Relaxed structures from a DFT study of InMe3 adsorbed on bare Ni(111)

They can include metastable forms and reference structures, such as a clean host or a free molecule. Learned potentials proposed many of the starting structures, and made any amorphous part.

A slab (C3H9InNi64, net moment 50.2 μB), relaxed in r2SCAN+rVV10 with the first 32 atoms held:
77
Lattice="9.8011 0 0 -4.9006 8.488 0 0 0 27" pbc="T T F"
Ni 0 1.415 5
Ni 2.45 1.415 5
Ni 4.901 1.415 5
Ni 7.351 1.415 5
Ni -1.225 3.537 5
Ni 1.225 3.537 5
Ni 3.675 3.537 5
Ni 6.126 3.537 5
Ni -2.45 5.659 5
Ni 0 5.659 5
Ni 2.45 5.659 5
Ni 4.901 5.659 5
Ni -3.675 7.781 5
Ni -1.225 7.781 5
Ni 1.225 7.781 5
Ni 3.675 7.781 5
Ni 1.225 0.707 7.001
Ni 3.675 0.707 7.001
Ni 6.126 0.707 7.001
Ni 8.576 0.707 7.001
Ni 0 2.829 7.001
Ni 2.45 2.829 7.001
Ni 4.901 2.829 7.001
Ni 7.351 2.829 7.001
Ni -1.225 4.951 7.001
Ni 1.225 4.951 7.001
Ni 3.675 4.951 7.001
Ni 6.126 4.951 7.001
Ni -2.45 7.073 7.001
Ni 0 7.073 7.001
Ni 2.45 7.073 7.001
Ni 4.901 7.073 7.001
Ni 2.464 -0.001 9.007
Ni -1.213 2.115 8.988
Ni 1.244 2.111 9.004
Ni 3.683 2.111 9.007
Ni 6.138 2.115 8.989
Ni -2.438 4.237 8.991
Ni 0.012 4.236 8.987
Ni 2.464 4.236 8.988
Ni 4.914 4.236 8.986
Ni -3.662 6.359 8.988
Ni -1.214 6.359 8.992
Ni 1.238 6.358 8.993
Ni 3.688 6.359 8.99
Ni -4.887 8.479 8.988
Ni 0.012 8.481 8.993
Ni 2.463 8.48 8.99
Ni 0.003 1.402 10.961
Ni 4.936 1.401 10.972
Ni 7.371 1.402 10.978
Ni -1.207 3.524 10.975
Ni 1.242 3.538 10.961
Ni 3.703 3.54 10.963
Ni 6.146 3.525 10.976
Ni -2.432 5.646 10.977
Ni 0.021 5.648 10.979
Ni 2.472 5.649 10.977
Ni 4.92 5.646 10.978
Ni -3.663 7.756 10.966
Ni -1.197 7.759 10.975
Ni 1.249 7.767 10.979
Ni 3.693 7.768 10.977
Ni 2.473 1.399 11.059
H 2.789 2.071 12.943
H 1.51 0.805 13.204
C 2.319 1.38 13.673
H 0.456 4.882 13.71
H -0.814 3.658 13.757
H 3.076 0.706 14.073
C -0.061 4.172 14.363
In 1.372 2.735 15.113
H -0.555 4.719 15.166
C 1.935 2.503 17.19
H 3.02 2.551 17.286
H 1.612 1.523 17.545
H 1.486 3.27 17.819

A slab (C3H9InNi64, net moment 48.7 μB), relaxed in r2SCAN+rVV10 with the first 32 atoms held:
77
Lattice="9.8011 0 0 -4.9006 8.488 0 0 0 27" pbc="T T F"
Ni 0 1.415 5
Ni 2.45 1.415 5
Ni 4.901 1.415 5
Ni 7.351 1.415 5
Ni -1.225 3.537 5
Ni 1.225 3.537 5
Ni 3.675 3.537 5
Ni 6.126 3.537 5
Ni -2.45 5.659 5
Ni 0 5.659 5
Ni 2.45 5.659 5
Ni 4.901 5.659 5
Ni -3.675 7.781 5
Ni -1.225 7.781 5
Ni 1.225 7.781 5
Ni 3.675 7.781 5
Ni 1.225 0.707 7.001
Ni 3.675 0.707 7.001
Ni 6.126 0.707 7.001
Ni 8.576 0.707 7.001
Ni 0 2.829 7.001
Ni 2.45 2.829 7.001
Ni 4.901 2.829 7.001
Ni 7.351 2.829 7.001
Ni -1.225 4.951 7.001
Ni 1.225 4.951 7.001
Ni 3.675 4.951 7.001
Ni 6.126 4.951 7.001
Ni -2.45 7.073 7.001
Ni 0 7.073 7.001
Ni 2.45 7.073 7.001
Ni 4.901 7.073 7.001
Ni 7.361 0.006 9.03
Ni -1.215 2.114 9.008
Ni 1.233 2.111 9.009
Ni 3.687 2.109 8.975
Ni 6.139 2.107 8.992
Ni -2.439 4.233 8.989
Ni 0.001 4.238 9.033
Ni 2.464 4.24 8.985
Ni 4.927 4.231 9.017
Ni -3.658 6.365 8.997
Ni -1.209 6.359 8.974
Ni 1.235 6.364 8.975
Ni 3.682 6.371 8.998
Ni -4.893 8.482 8.991
Ni -2.442 8.475 8.997
Ni 0.017 8.483 8.965
Ni -1.229 7.754 10.941
Ni 0.054 1.381 11.018
Ni 2.493 1.423 10.967
Ni 4.889 1.398 10.96
Ni 7.346 1.416 11.031
Ni -1.191 3.537 11.024
Ni 1.261 3.533 10.978
Ni 3.688 3.528 10.975
Ni 6.136 3.534 11.03
Ni 2.47 5.641 10.97
Ni 4.915 5.623 10.957
Ni -2.432 5.678 10.954
Ni 0.025 5.65 10.985
Ni 1.256 7.749 10.958
Ni -3.67 7.769 11.041
Ni 3.706 7.775 11.038
C 7.393 2.864 12.59
C -4.888 8.477 12.614
H 0.031 1.024 13.014
H -1.521 3.406 12.984
H 6.506 3.383 13.01
H -4.002 7.968 13.045
In -0.058 8.336 13.049
H 7.412 1.862 13.058
H 4.025 7.98 13.051
C 0.045 8.477 15.195
H 4.567 0.961 15.512
H 1.079 8.366 15.518
H -0.559 7.688 15.642

A slab (C3H9InNi64, net moment 49.5 μB), relaxed in r2SCAN+rVV10 with the first 32 atoms held:
77
Lattice="9.8011 0 0 -4.9006 8.488 0 0 0 27" pbc="T T F"
Ni 0 1.415 5
Ni 2.45 1.415 5
Ni 4.901 1.415 5
Ni 7.351 1.415 5
Ni -1.225 3.537 5
Ni 1.225 3.537 5
Ni 3.675 3.537 5
Ni 6.126 3.537 5
Ni -2.45 5.659 5
Ni 0 5.659 5
Ni 2.45 5.659 5
Ni 4.901 5.659 5
Ni -3.675 7.781 5
Ni -1.225 7.781 5
Ni 1.225 7.781 5
Ni 3.675 7.781 5
Ni 1.225 0.707 7.001
Ni 3.675 0.707 7.001
Ni 6.126 0.707 7.001
Ni 8.576 0.707 7.001
Ni 0 2.829 7.001
Ni 2.45 2.829 7.001
Ni 4.901 2.829 7.001
Ni 7.351 2.829 7.001
Ni -1.225 4.951 7.001
Ni 1.225 4.951 7.001
Ni 3.675 4.951 7.001
Ni 6.126 4.951 7.001
Ni -2.45 7.073 7.001
Ni 0 7.073 7.001
Ni 2.45 7.073 7.001
Ni 4.901 7.073 7.001
Ni 1.236 2.12 8.991
Ni 3.703 2.106 9.019
Ni 6.139 2.115 8.999
Ni 8.574 2.113 9.022
Ni -2.435 4.233 8.978
Ni 0.008 4.237 8.976
Ni 2.46 4.235 8.989
Ni 4.915 4.234 8.992
Ni -3.657 6.354 8.99
Ni -1.21 6.355 8.979
Ni 1.233 6.371 9.015
Ni 3.685 6.357 8.993
Ni -4.892 8.482 8.987
Ni -2.435 8.478 8.992
Ni 0.014 8.479 8.997
Ni 2.457 8.483 8.992
Ni 0.031 1.398 10.973
Ni 2.46 1.405 10.979
Ni 4.908 1.409 11.032
Ni 7.378 1.402 11.024
Ni -1.201 3.523 10.975
Ni 1.245 3.526 10.982
Ni 3.69 3.531 10.98
Ni 6.141 3.566 10.971
Ni -2.442 5.65 10.962
Ni 0.027 5.643 10.958
Ni 2.476 5.638 10.977
Ni 4.915 5.647 10.982
Ni -3.661 7.773 10.977
Ni -1.242 7.754 10.968
Ni 1.248 7.758 11.025
Ni 3.726 7.751 10.963
C 6.143 0.691 12.566
H 5.255 1.208 12.993
H 7.028 1.199 13.001
H 1.233 8.158 13.002
In -1.201 4.966 13.226
H -1.368 7.702 13.742
H -0.765 2.321 13.964
C -1.186 6.831 14.374
C -1.23 3.166 14.471
H 7.533 2.925 14.706
H -0.218 6.934 14.869
H -1.969 6.771 15.132
H -0.695 3.381 15.397

A slab (C3H9InNi64, net moment 49.5 μB), relaxed in r2SCAN+rVV10 with the first 32 atoms held:
77
Lattice="9.8011 0 0 -4.9006 8.488 0 0 0 27" pbc="T T F"
Ni 0 1.415 5
Ni 2.45 1.415 5
Ni 4.901 1.415 5
Ni 7.351 1.415 5
Ni -1.225 3.537 5
Ni 1.225 3.537 5
Ni 3.675 3.537 5
Ni 6.126 3.537 5
Ni -2.45 5.659 5
Ni 0 5.659 5
Ni 2.45 5.659 5
Ni 4.901 5.659 5
Ni -3.675 7.781 5
Ni -1.225 7.781 5
Ni 1.225 7.781 5
Ni 3.675 7.781 5
Ni 1.225 0.707 7.001
Ni 3.675 0.707 7.001
Ni 6.126 0.707 7.001
Ni 8.576 0.707 7.001
Ni 0 2.829 7.001
Ni 2.45 2.829 7.001
Ni 4.901 2.829 7.001
Ni 7.351 2.829 7.001
Ni -1.225 4.951 7.001
Ni 1.225 4.951 7.001
Ni 3.675 4.951 7.001
Ni 6.126 4.951 7.001
Ni -2.45 7.073 7.001
Ni 0 7.073 7.001
Ni 2.45 7.073 7.001
Ni 4.901 7.073 7.001
Ni 7.363 0.001 9.004
Ni -1.216 2.113 8.999
Ni 1.232 2.107 9.002
Ni 3.69 2.114 8.993
Ni 6.144 2.106 9.004
Ni -2.43 4.237 9
Ni 0.009 4.239 9.005
Ni 2.46 4.237 8.972
Ni 4.918 4.236 8.987
Ni -3.668 6.358 8.992
Ni -1.208 6.359 8.995
Ni 1.24 6.365 8.975
Ni 3.688 6.369 8.973
Ni -4.896 8.485 9.014
Ni -2.439 8.481 8.991
Ni 0.02 8.478 8.988
Ni 2.474 5.625 10.929
Ni 0.016 1.411 11.042
Ni 2.477 1.399 10.976
Ni 4.915 1.4 10.976
Ni -1.207 3.527 11.028
Ni 1.277 3.535 10.952
Ni 3.699 3.521 10.976
Ni 6.118 3.543 10.962
Ni 4.919 5.643 10.981
Ni -2.434 5.658 10.975
Ni 0.02 5.659 10.983
Ni 3.693 7.733 10.983
Ni -3.648 7.766 10.976
Ni -1.211 7.774 10.978
Ni 1.234 7.774 10.969
Ni 7.378 1.416 11.051
C -1.187 2.156 12.596
H -0.296 1.646 13.02
H -1.17 3.189 13.007
H 7.734 1.661 13.052
In 2.338 6.807 13.228
H -0.207 5.849 13.782
H 4.787 7.933 13.939
H 1.02 4.691 14.346
C 0.747 5.748 14.303
C 3.892 7.671 14.502
H 8.406 0.066 15.013
H 4.142 6.913 15.246
H 0.655 6.143 15.316

A slab (C3H9InNi64, net moment 49.3 μB), relaxed in r2SCAN+rVV10 with the first 32 atoms held:
77
Lattice="9.8011 0 0 -4.9006 8.488 0 0 0 27" pbc="T T F"
Ni 0 1.415 5
Ni 2.45 1.415 5
Ni 4.901 1.415 5
Ni 7.351 1.415 5
Ni -1.225 3.537 5
Ni 1.225 3.537 5
Ni 3.675 3.537 5
Ni 6.126 3.537 5
Ni -2.45 5.659 5
Ni 0 5.659 5
Ni 2.45 5.659 5
Ni 4.901 5.659 5
Ni -3.675 7.781 5
Ni -1.225 7.781 5
Ni 1.225 7.781 5
Ni 3.675 7.781 5
Ni 1.225 0.707 7.001
Ni 3.675 0.707 7.001
Ni 6.126 0.707 7.001
Ni 8.576 0.707 7.001
Ni 0 2.829 7.001
Ni 2.45 2.829 7.001
Ni 4.901 2.829 7.001
Ni 7.351 2.829 7.001
Ni -1.225 4.951 7.001
Ni 1.225 4.951 7.001
Ni 3.675 4.951 7.001
Ni 6.126 4.951 7.001
Ni -2.45 7.073 7.001
Ni 0 7.073 7.001
Ni 2.45 7.073 7.001
Ni 4.901 7.073 7.001
Ni -1.212 2.117 8.985
Ni 1.239 2.116 8.978
Ni 3.686 2.112 8.975
Ni 6.137 2.112 8.986
Ni -2.436 4.238 8.992
Ni 2.459 4.235 8.979
Ni 4.911 4.234 8.981
Ni 0.016 4.255 9.015
Ni -3.665 6.358 8.992
Ni -1.206 6.36 8.997
Ni 1.238 6.355 9.003
Ni 3.68 6.354 8.992
Ni -4.888 8.484 8.989
Ni -2.425 8.481 9.025
Ni 0.011 8.479 8.995
Ni 2.448 8.469 9.018
Ni 3.71 3.521 10.949
Ni 0.014 1.402 10.97
Ni 2.465 1.412 10.978
Ni 4.925 1.442 10.957
Ni 7.375 1.409 10.977
Ni -1.211 3.517 10.978
Ni 1.238 3.521 10.956
Ni 6.15 3.523 10.979
Ni -2.463 5.631 10.965
Ni 0.015 5.64 11.047
Ni 2.501 5.622 10.985
Ni 4.928 5.646 10.98
Ni -3.669 7.771 10.977
Ni -1.22 7.779 11.026
Ni 1.253 7.774 11.027
Ni 3.701 7.77 10.973
C -0.014 7.097 12.575
H -0.031 6.09 13.037
H -0.896 7.633 12.989
H 0.877 7.609 12.997
In 2.518 3.959 13.233
H 2.448 1.251 13.798
H 2.995 6.66 13.79
C 2.199 2.132 14.391
C 2.808 5.784 14.411
H 1.143 2.081 14.666
H 1.931 5.952 15.039
H 3.675 5.61 15.052
H 2.809 2.157 15.295

A slab (C3H9InNi64, net moment 49.4 μB), relaxed in r2SCAN+rVV10 with the first 32 atoms held:
77
Lattice="9.8011 0 0 -4.9006 8.488 0 0 0 27" pbc="T T F"
Ni 0 1.415 5
Ni 2.45 1.415 5
Ni 4.901 1.415 5
Ni 7.351 1.415 5
Ni -1.225 3.537 5
Ni 1.225 3.537 5
Ni 3.675 3.537 5
Ni 6.126 3.537 5
Ni -2.45 5.659 5
Ni 0 5.659 5
Ni 2.45 5.659 5
Ni 4.901 5.659 5
Ni -3.675 7.781 5
Ni -1.225 7.781 5
Ni 1.225 7.781 5
Ni 3.675 7.781 5
Ni 1.225 0.707 7.001
Ni 3.675 0.707 7.001
Ni 6.126 0.707 7.001
Ni 8.576 0.707 7.001
Ni 0 2.829 7.001
Ni 2.45 2.829 7.001
Ni 4.901 2.829 7.001
Ni 7.351 2.829 7.001
Ni -1.225 4.951 7.001
Ni 1.225 4.951 7.001
Ni 3.675 4.951 7.001
Ni 6.126 4.951 7.001
Ni -2.45 7.073 7.001
Ni 0 7.073 7.001
Ni 2.45 7.073 7.001
Ni 4.901 7.073 7.001
Ni -1.215 2.118 8.989
Ni 1.241 2.115 8.986
Ni 3.691 2.112 8.979
Ni 6.133 2.113 8.982
Ni -2.442 4.243 9.008
Ni 0.024 4.241 9.01
Ni 2.462 4.236 8.984
Ni 4.913 4.235 8.982
Ni -3.657 6.351 9.002
Ni -1.211 6.362 8.997
Ni 1.231 6.353 9.007
Ni 3.686 6.358 8.987
Ni -4.881 8.479 8.987
Ni -2.427 8.485 9.002
Ni 0.002 8.483 9.001
Ni 2.456 8.479 8.985
Ni 0.015 1.402 10.975
Ni 2.466 1.407 10.972
Ni 4.919 1.408 10.978
Ni 7.368 1.401 10.975
Ni -1.204 3.49 10.963
Ni 1.25 3.524 10.984
Ni 3.691 3.539 10.953
Ni 6.142 3.521 10.972
Ni 0.015 5.648 11.044
Ni 2.474 5.649 10.974
Ni -2.429 5.652 11.036
Ni 4.912 5.65 10.967
Ni -3.686 7.783 10.956
Ni -1.205 7.754 11.04
Ni 1.272 7.788 10.963
Ni 3.693 7.772 10.977
C -1.211 6.334 12.605
H -2.101 5.813 13.02
H -0.326 5.806 13.022
H -1.21 7.343 13.06
In 3.564 2.277 13.231
H 1.744 0.256 13.86
H 5.859 3.517 14.065
H 4.543 4.707 14.068
C 4.817 3.688 14.342
C 2.372 0.914 14.46
H 3.044 0.321 15.084
H 1.74 1.525 15.106
H 4.69 3.541 15.415

A slab (C3H9InNi64, net moment 48.6 μB), relaxed in r2SCAN+rVV10 with the first 32 atoms held:
77
Lattice="9.8011 0 0 -4.9006 8.488 0 0 0 27" pbc="T T F"
Ni 0 1.415 5
Ni 2.45 1.415 5
Ni 4.901 1.415 5
Ni 7.351 1.415 5
Ni -1.225 3.537 5
Ni 1.225 3.537 5
Ni 3.675 3.537 5
Ni 6.126 3.537 5
Ni -2.45 5.659 5
Ni 0 5.659 5
Ni 2.45 5.659 5
Ni 4.901 5.659 5
Ni -3.675 7.781 5
Ni -1.225 7.781 5
Ni 1.225 7.781 5
Ni 3.675 7.781 5
Ni 1.225 0.707 7.001
Ni 3.675 0.707 7.001
Ni 6.126 0.707 7.001
Ni 8.576 0.707 7.001
Ni 0 2.829 7.001
Ni 2.45 2.829 7.001
Ni 4.901 2.829 7.001
Ni 7.351 2.829 7.001
Ni -1.225 4.951 7.001
Ni 1.225 4.951 7.001
Ni 3.675 4.951 7.001
Ni 6.126 4.951 7.001
Ni -2.45 7.073 7.001
Ni 0 7.073 7.001
Ni 2.45 7.073 7.001
Ni 4.901 7.073 7.001
Ni -1.216 2.115 8.985
Ni 1.241 2.114 9.009
Ni 3.689 2.111 8.99
Ni 6.133 2.102 8.997
Ni 0.02 4.242 8.977
Ni 2.47 4.237 8.994
Ni 4.907 4.238 8.997
Ni -2.438 4.252 9.016
Ni -3.659 6.361 8.989
Ni -1.206 6.363 8.993
Ni 1.233 6.363 8.966
Ni 3.686 6.361 8.972
Ni -4.883 8.466 9.031
Ni -2.437 8.482 9.008
Ni 0.002 8.473 9.029
Ni 2.461 8.475 8.977
Ni 2.499 5.634 10.937
Ni 0.005 1.413 10.975
Ni 2.47 1.449 11.017
Ni 4.913 1.413 11.041
Ni 7.377 1.406 10.968
Ni -1.203 3.52 10.974
Ni 1.218 3.536 10.966
Ni 3.703 3.513 11.038
Ni 6.171 3.533 10.958
Ni -2.433 5.635 11.026
Ni 0.042 5.627 10.966
Ni 4.895 5.631 10.955
Ni -1.202 7.739 11.028
Ni -3.673 7.775 11.027
Ni 1.254 7.789 10.955
Ni 3.69 7.773 10.985
C 3.699 2.103 12.613
C -2.485 7.068 12.591
H 2.795 1.596 13.012
H 4.576 1.575 13.04
H -2.487 6.043 13.013
In 1.443 6.367 13.049
H -3.398 7.565 12.988
H 3.7 3.117 13.057
H -1.625 7.589 13.052
C 1.303 6.405 15.197
H 0.773 5.518 15.542
H 0.762 7.297 15.51
H 2.304 6.421 15.627

The free adsorbate (C3H9In), relaxed in r2SCAN+rVV10:
13
C3H9In
In 0 0.008 0.018
C 0.52 -0.156 2.117
H 0.121 -1.089 2.519
H 0.117 0.671 2.701
H 1.603 -0.184 2.24
C 0.925 -1.311 -1.435
H 1.732 -1.897 -0.998
H 1.32 -0.735 -2.274
H 0.177 -1.998 -1.836
C -1.445 1.475 -0.663
H -2.132 1.034 -1.386
H -2.017 1.893 0.164
H -0.921 2.292 -1.165

A slab (C3H9InNi64, net moment 38.8 μB), relaxed in rev-vdW-DF2 with the first 32 atoms held:
77
Lattice="9.8913 0 0 -4.9457 8.5661 0 0 0 27.2484" pbc="T T F"
Ni 0 1.428 5.046
Ni 2.472 1.428 5.046
Ni 4.946 1.428 5.046
Ni 7.419 1.428 5.046
Ni -1.236 3.57 5.046
Ni 1.236 3.57 5.046
Ni 3.709 3.57 5.046
Ni 6.182 3.57 5.046
Ni -2.473 5.711 5.046
Ni 0 5.711 5.046
Ni 2.473 5.711 5.046
Ni 4.946 5.711 5.046
Ni -3.709 7.853 5.046
Ni -1.236 7.853 5.046
Ni 1.236 7.853 5.046
Ni 3.709 7.853 5.046
Ni 1.236 0.714 7.065
Ni 3.709 0.714 7.065
Ni 6.182 0.714 7.065
Ni 8.655 0.714 7.065
Ni 0 2.855 7.065
Ni 2.472 2.855 7.065
Ni 4.946 2.855 7.065
Ni 7.419 2.855 7.065
Ni -1.236 4.997 7.065
Ni 1.236 4.997 7.065
Ni 3.709 4.997 7.065
Ni 6.182 4.997 7.065
Ni -2.473 7.138 7.065
Ni 0 7.138 7.065
Ni 2.473 7.138 7.065
Ni 4.946 7.138 7.065
Ni -1.228 2.136 9.069
Ni 1.252 2.136 9.09
Ni 3.704 2.135 9.09
Ni 6.184 2.136 9.069
Ni -2.468 4.283 9.067
Ni 0.005 4.279 9.07
Ni 2.478 4.281 9.071
Ni 4.951 4.279 9.071
Ni -3.708 6.43 9.089
Ni -1.227 6.429 9.088
Ni 1.242 6.421 9.07
Ni 3.715 6.421 9.071
Ni -4.935 8.555 9.089
Ni -2.468 8.565 9.091
Ni -0.001 8.554 9.088
Ni 2.478 8.562 9.076
Ni -0.023 1.439 11.059
Ni 4.982 1.436 11.057
Ni 7.425 1.423 11.073
Ni -1.233 3.563 11.066
Ni 1.237 3.567 11.073
Ni 3.722 3.567 11.073
Ni 6.191 3.563 11.066
Ni -2.465 5.671 11.056
Ni 0.014 5.706 11.067
Ni 2.481 5.716 11.081
Ni 4.947 5.707 11.069
Ni -3.703 7.848 11.143
Ni -1.228 7.846 11.143
Ni 1.25 7.843 11.072
Ni 3.71 7.844 11.073
Ni 2.478 1.417 11.163
C -2.462 8.515 12.701
H -3.353 7.987 13.127
H -1.566 7.986 13.117
H 2.49 0.965 13.164
In 2.485 4.269 13.363
H 4.935 3.249 14.166
H -0.031 3.48 14.21
H 0.068 5.264 14.234
H 4.968 5.031 14.278
C 4.372 4.133 14.491
C 0.596 4.336 14.492
H 4.142 4.072 15.563
H 0.82 4.31 15.567

A slab (C3H9InNi64, net moment 39.7 μB), relaxed in vdW-DF2 with the first 32 atoms held:
77
Lattice="10.2343 0 0 -5.1172 8.8632 0 0 0 28.1934" pbc="T T F"
Ni 0 1.478 5.221
Ni 2.558 1.478 5.221
Ni 5.118 1.478 5.221
Ni 7.676 1.478 5.221
Ni -1.279 3.693 5.221
Ni 1.279 3.693 5.221
Ni 3.837 3.693 5.221
Ni 6.397 3.693 5.221
Ni -2.558 5.909 5.221
Ni 0 5.909 5.221
Ni 2.558 5.909 5.221
Ni 5.118 5.909 5.221
Ni -3.837 8.125 5.221
Ni -1.279 8.125 5.221
Ni 1.279 8.125 5.221
Ni 3.837 8.125 5.221
Ni 1.279 0.738 7.31
Ni 3.837 0.738 7.31
Ni 6.397 0.738 7.31
Ni 8.955 0.738 7.31
Ni 0 2.954 7.31
Ni 2.558 2.954 7.31
Ni 5.118 2.954 7.31
Ni 7.676 2.954 7.31
Ni -1.279 5.17 7.31
Ni 1.279 5.17 7.31
Ni 3.837 5.17 7.31
Ni 6.397 5.17 7.31
Ni -2.558 7.386 7.31
Ni 0 7.386 7.31
Ni 2.558 7.386 7.31
Ni 5.118 7.386 7.31
Ni 0 0.003 9.393
Ni 2.558 0 9.39
Ni 5.117 0 9.391
Ni 7.676 0 9.39
Ni -1.277 2.217 9.402
Ni 1.276 2.217 9.402
Ni 3.837 2.216 9.39
Ni 6.397 2.216 9.39
Ni -2.557 4.43 9.393
Ni 0 4.428 9.402
Ni 2.556 4.43 9.392
Ni 5.117 4.432 9.389
Ni -1.28 6.647 9.39
Ni 1.279 6.646 9.39
Ni 3.838 6.647 9.389
Ni 6.396 6.647 9.389
Ni -0.003 1.477 11.485
Ni 2.563 1.475 11.454
Ni 5.115 1.477 11.461
Ni 7.667 1.475 11.454
Ni -1.284 3.696 11.484
Ni 1.279 3.696 11.484
Ni 3.84 3.693 11.453
Ni 6.389 3.694 11.454
Ni -2.563 5.915 11.454
Ni -0.002 5.918 11.454
Ni 2.557 5.915 11.453
Ni 5.115 5.91 11.459
Ni -3.837 8.123 11.454
Ni -1.28 8.127 11.461
Ni 1.275 8.127 11.461
Ni 3.832 8.123 11.454
In 0.024 2.952 14.201
H 0.886 0.226 14.422
H 9.333 0.245 14.421
H 2.829 3.51 14.415
H 7.463 3.573 14.414
H -1.856 5.11 14.409
H 1.95 5.067 14.417
C -0.002 0.749 14.773
C 1.943 4.036 14.769
C -1.873 4.08 14.764
H -0.003 0.771 15.867
H 1.927 4.026 15.862
H -1.854 4.073 15.858

A slab (C3H9InNi64, net moment 38.2 μB), relaxed in rev-vdW-DF2 with the first 32 atoms held:
77
Lattice="9.8913 0 0 -4.9457 8.5661 0 0 0 27.2484" pbc="T T F"
Ni 0 1.428 5.046
Ni 2.472 1.428 5.046
Ni 4.946 1.428 5.046
Ni 7.419 1.428 5.046
Ni -1.236 3.57 5.046
Ni 1.236 3.57 5.046
Ni 3.709 3.57 5.046
Ni 6.182 3.57 5.046
Ni -2.473 5.711 5.046
Ni 0 5.711 5.046
Ni 2.473 5.711 5.046
Ni 4.946 5.711 5.046
Ni -3.709 7.853 5.046
Ni -1.236 7.853 5.046
Ni 1.236 7.853 5.046
Ni 3.709 7.853 5.046
Ni 1.236 0.714 7.065
Ni 3.709 0.714 7.065
Ni 6.182 0.714 7.065
Ni 8.655 0.714 7.065
Ni 0 2.855 7.065
Ni 2.472 2.855 7.065
Ni 4.946 2.855 7.065
Ni 7.419 2.855 7.065
Ni -1.236 4.997 7.065
Ni 1.236 4.997 7.065
Ni 3.709 4.997 7.065
Ni 6.182 4.997 7.065
Ni -2.473 7.138 7.065
Ni 0 7.138 7.065
Ni 2.473 7.138 7.065
Ni 4.946 7.138 7.065
Ni 2.477 0.001 9.097
Ni -1.233 2.139 9.074
Ni 1.244 2.134 9.087
Ni 3.716 2.135 9.081
Ni 6.181 2.127 9.084
Ni -2.466 4.295 9.085
Ni 0.01 4.279 9.065
Ni 2.486 4.273 9.077
Ni 4.945 4.276 9.078
Ni -3.699 6.422 9.082
Ni -1.229 6.426 9.082
Ni 1.24 6.424 9.056
Ni 3.717 6.427 9.061
Ni -4.933 8.554 9.1
Ni -0.008 8.56 9.102
Ni 2.481 8.561 9.07
Ni 2.512 5.69 11.039
Ni 4.932 5.692 11.047
Ni -0.006 1.428 11.071
Ni 4.955 1.429 11.137
Ni 7.433 1.422 11.073
Ni 2.477 1.462 11.12
Ni -1.224 3.558 11.071
Ni 1.216 3.577 11.07
Ni 3.727 3.559 11.137
Ni 6.219 3.57 11.05
Ni -2.466 5.691 11.13
Ni 0.025 5.684 11.068
Ni -1.226 7.82 11.123
Ni 3.708 7.848 11.093
Ni -3.721 7.853 11.124
Ni 1.254 7.871 11.062
C 3.723 2.147 12.698
C -2.515 7.125 12.668
H 2.816 1.645 13.117
H 4.611 1.612 13.123
H 3.742 3.171 13.144
H -2.526 6.099 13.114
H -3.432 7.639 13.066
H -1.644 7.654 13.126
In 1.432 6.418 13.162
C 1.293 6.443 15.328
H 0.747 7.341 15.642
H 0.759 5.545 15.662
H 2.304 6.457 15.753

A slab (C3H9InNi64, net moment 38.8 μB), relaxed in vdW-DF2 with the first 32 atoms held:
77
Lattice="10.2343 0 0 -5.1172 8.8632 0 0 0 28.1934" pbc="T T F"
Ni 0 1.478 5.221
Ni 2.558 1.478 5.221
Ni 5.118 1.478 5.221
Ni 7.676 1.478 5.221
Ni -1.279 3.693 5.221
Ni 1.279 3.693 5.221
Ni 3.837 3.693 5.221
Ni 6.397 3.693 5.221
Ni -2.558 5.909 5.221
Ni 0 5.909 5.221
Ni 2.558 5.909 5.221
Ni 5.118 5.909 5.221
Ni -3.837 8.125 5.221
Ni -1.279 8.125 5.221
Ni 1.279 8.125 5.221
Ni 3.837 8.125 5.221
Ni 1.279 0.738 7.31
Ni 3.837 0.738 7.31
Ni 6.397 0.738 7.31
Ni 8.955 0.738 7.31
Ni 0 2.954 7.31
Ni 2.558 2.954 7.31
Ni 5.118 2.954 7.31
Ni 7.676 2.954 7.31
Ni -1.279 5.17 7.31
Ni 1.279 5.17 7.31
Ni 3.837 5.17 7.31
Ni 6.397 5.17 7.31
Ni -2.558 7.386 7.31
Ni 0 7.386 7.31
Ni 2.558 7.386 7.31
Ni 5.118 7.386 7.31
Ni 2.558 0.003 9.409
Ni -1.278 2.214 9.386
Ni 1.285 2.209 9.399
Ni 3.843 2.211 9.39
Ni 6.392 2.2 9.399
Ni 0.009 4.43 9.373
Ni 2.572 4.426 9.399
Ni 5.111 4.423 9.391
Ni -2.554 4.452 9.405
Ni -3.831 6.647 9.394
Ni -1.273 6.649 9.392
Ni 1.282 6.648 9.374
Ni 3.839 6.649 9.376
Ni -5.102 8.848 9.421
Ni -0.01 8.857 9.429
Ni 2.563 8.858 9.383
Ni 1.244 3.701 11.442
Ni 6.433 3.699 11.429
Ni 2.595 5.889 11.449
Ni 5.091 5.886 11.42
Ni -0.009 1.479 11.451
Ni 2.563 1.524 11.491
Ni 5.111 1.489 11.528
Ni 7.683 1.476 11.453
Ni -1.275 3.686 11.452
Ni 3.852 3.671 11.529
Ni -2.566 5.901 11.52
Ni 0.016 5.881 11.452
Ni -3.846 8.121 11.52
Ni -1.28 8.095 11.487
Ni 3.837 8.127 11.467
Ni 1.292 8.153 11.461
C 3.859 2.233 13.248
C -2.66 7.384 13.224
H 2.961 1.73 13.633
H -2.649 6.366 13.638
In 1.431 6.633 13.625
H -3.556 7.88 13.627
H -1.788 7.913 13.631
H 4.734 1.705 13.654
H 3.872 3.246 13.674
C 1.229 6.69 15.849
H 0.169 6.655 16.096
H 1.674 7.614 16.215
H 1.743 5.828 16.27
